Relaxed structures from a DFT study of a free-standing (-111) film of 3 cation layers cut from monoclinic (P21/c) Hf0.5Zr0.5O2; Hf and Zr in alternate planes, with 4 H2O taken up on each face per 44 Å² cell

They can include metastable forms, forms that only their symmetry keeps from distorting, and reference structures, such as a clean host or a free molecule. Many lattices were held, and may come from another functional. Learned potentials proposed many of the starting structures, and made any amorphous part.

A film (16 H, 6 Hf, 32 O and 6 Zr atoms), relaxed in r2SCAN+rVV10:
60
Lattice="6.7262 0 0 3.2387 6.5365 0 0 0 27.5" pbc="T T F"
H 3.343 5.048 6.988
O 7.482 2.209 7.087
H 1.389 1.496 7.346
H 6.056 1.684 7.382
H 4.567 2.153 7.494
O 4.097 4.733 7.496
H 7.731 2.99 7.623
H 4.742 5.531 7.571
O 5.126 1.388 7.699
H 3.207 0.287 7.764
O 2.294 0.216 8.069
H 8.197 5.228 8.325
O 8.339 4.366 8.737
O 5.568 3.527 9.411
O 0.114 0.068 9.565
O 3.355 2.367 9.723
Zr 3.652 4.432 9.747
Hf 5.385 1.507 9.996
Zr 2.061 0.814 10.146
O 7.289 6.459 10.196
Hf 7.039 4.446 10.495
O 7.361 2.284 10.754
O 5.131 5.376 11.023
O 2.32 4.488 11.307
O 5.152 1.853 11.986
O 2.372 1.102 12.371
O 6.86 4.223 12.598
Zr 7.121 2.012 12.891
O 3.436 6.516 13.057
Hf 5.365 5.639 13.19
Zr 8.865 4.946 13.308
O 4.086 4.051 13.427
Hf 3.867 2.025 13.58
O 7.344 6.368 13.893
O 1.905 2.939 14.119
O 5.809 2.169 14.472
O 5.169 6.018 15.192
O 9.1 5.226 15.506
O 3.608 1.756 15.699
Zr 7.165 6.127 16.035
Hf 2.2 3.202 16.3
O 6.98 4.093 16.273
Zr 5.6 2.533 16.466
O 0.894 1.632 16.666
Hf 3.852 6.131 16.754
O 4.109 3.966 16.887
O 5.391 0.553 17.161
O 5.811 6.137 17.755
H 2.773 0.279 18.418
O 2.046 3.462 18.421
H 7.866 3.297 18.725
H 5.688 4.105 18.656
O 5.921 3.164 18.771
H 2.752 4.788 18.836
O 3.228 5.689 18.914
H 9.228 6.329 18.979
H 3.005 2.484 19.177
H 5.15 2.739 19.225
O 3.682 1.845 19.585
H 3.439 1.771 20.512

A film (16 H, 6 Hf, 32 O and 6 Zr atoms), relaxed in r2SCAN+rVV10:
60
Lattice="6.7262 0 0 3.2387 6.5365 0 0 0 28.6" pbc="T T F"
H 1.631 2.579 6.986
O 2.106 2.748 7.803
H 3.428 3.819 8.107
H 2.173 1.861 8.296
O 4.087 4.397 8.562
H 4.881 3.85 8.727
H 4.99 6.437 8.746
H 3.935 0.676 8.909
O 4.928 0.826 8.958
H 8.529 6.461 9.027
O 2.334 0.557 9.147
H 8.245 3.828 9.169
O 8.353 4.462 9.898
O 5.604 3.5 10.43
O 0.143 0.05 10.675
O 3.384 2.367 10.875
Zr 3.624 4.44 10.878
Hf 5.382 1.496 11.107
Zr 2.068 0.827 11.285
O 7.27 6.468 11.436
Hf 7.043 4.446 11.585
O 7.348 2.276 11.873
O 5.122 5.339 12.118
O 2.308 4.48 12.424
O 5.146 1.872 13.098
O 2.352 1.101 13.498
O 6.853 4.221 13.71
Zr 7.105 2.014 14.01
O 3.422 6.511 14.152
Hf 5.355 5.632 14.297
Zr 8.847 4.949 14.427
O 4.072 4.051 14.545
Hf 3.855 2.026 14.693
O 7.33 6.37 15.008
O 1.892 2.942 15.236
O 5.794 2.162 15.59
O 5.153 6.02 16.299
O 9.085 5.23 16.617
O 3.594 1.757 16.815
Zr 7.15 6.129 17.147
Hf 2.185 3.204 17.412
O 6.964 4.094 17.382
Zr 5.585 2.534 17.582
O 0.88 1.634 17.784
Hf 3.839 6.132 17.865
O 4.094 3.969 17.999
O 5.377 0.553 18.275
O 5.796 6.137 18.867
H 2.757 0.281 19.528
O 2.028 3.474 19.534
H 7.849 3.309 19.838
H 5.668 4.109 19.769
O 5.901 3.167 19.885
H 2.739 4.796 19.951
O 3.218 5.695 20.029
H 9.219 6.337 20.09
H 2.982 2.488 20.285
H 5.13 2.742 20.337
O 3.658 1.844 20.688
H 3.413 1.762 21.614

A film (16 H, 6 Hf, 32 O and 6 Zr atoms), relaxed in r2SCAN+rVV10:
60
Lattice="6.7262 0 0 3.2387 6.5365 0 0 0 28.7" pbc="T T F"
H 1.626 2.579 7.003
O 2.105 2.748 7.817
H 3.431 3.819 8.111
H 2.177 1.861 8.308
O 4.091 4.398 8.562
H 4.885 3.851 8.729
H 5.004 6.434 8.751
H 3.944 0.683 8.916
O 4.936 0.839 8.963
H 8.544 6.477 9.028
O 2.346 0.554 9.154
H 8.252 3.835 9.173
O 8.359 4.471 9.901
O 5.609 3.51 10.432
O 0.149 0.058 10.678
O 3.389 2.374 10.871
Zr 3.63 4.448 10.879
Hf 5.388 1.505 11.114
Zr 2.073 0.839 11.292
O 7.28 6.476 11.45
Hf 7.051 4.451 11.586
O 7.35 2.284 11.876
O 5.129 5.347 12.119
O 2.318 4.476 12.427
O 5.146 1.904 13.104
O 2.355 1.118 13.498
O 6.859 4.232 13.713
Zr 7.104 2.027 14.024
O 3.42 6.52 14.123
Hf 5.361 5.649 14.284
Zr 8.85 4.962 14.426
O 4.083 4.071 14.568
Hf 3.861 2.043 14.7
O 7.331 6.39 15
O 1.903 2.951 15.237
O 5.796 2.142 15.611
O 5.141 6.097 16.277
O 9.09 5.255 16.608
O 3.597 1.795 16.837
Zr 7.151 6.149 17.133
O 6.945 4.113 17.261
Hf 2.168 3.228 17.416
Zr 5.568 2.568 17.616
O 0.87 1.674 17.826
Hf 3.849 6.154 17.833
O 4.072 4.02 18.041
O 5.363 0.552 18.297
O 5.802 6.107 18.822
H 2.666 0.214 19.546
O 1.91 3.487 19.53
H 5.701 4.187 19.684
O 6.04 3.278 19.782
H 7.034 3.404 19.816
H 2.522 4.122 19.921
H 6.067 0.17 19.97
O 3.383 6.168 20.121
H 2.045 2.183 20.383
H 0.795 0.212 20.584
O 2.105 1.302 20.888
H 2.59 1.474 21.697
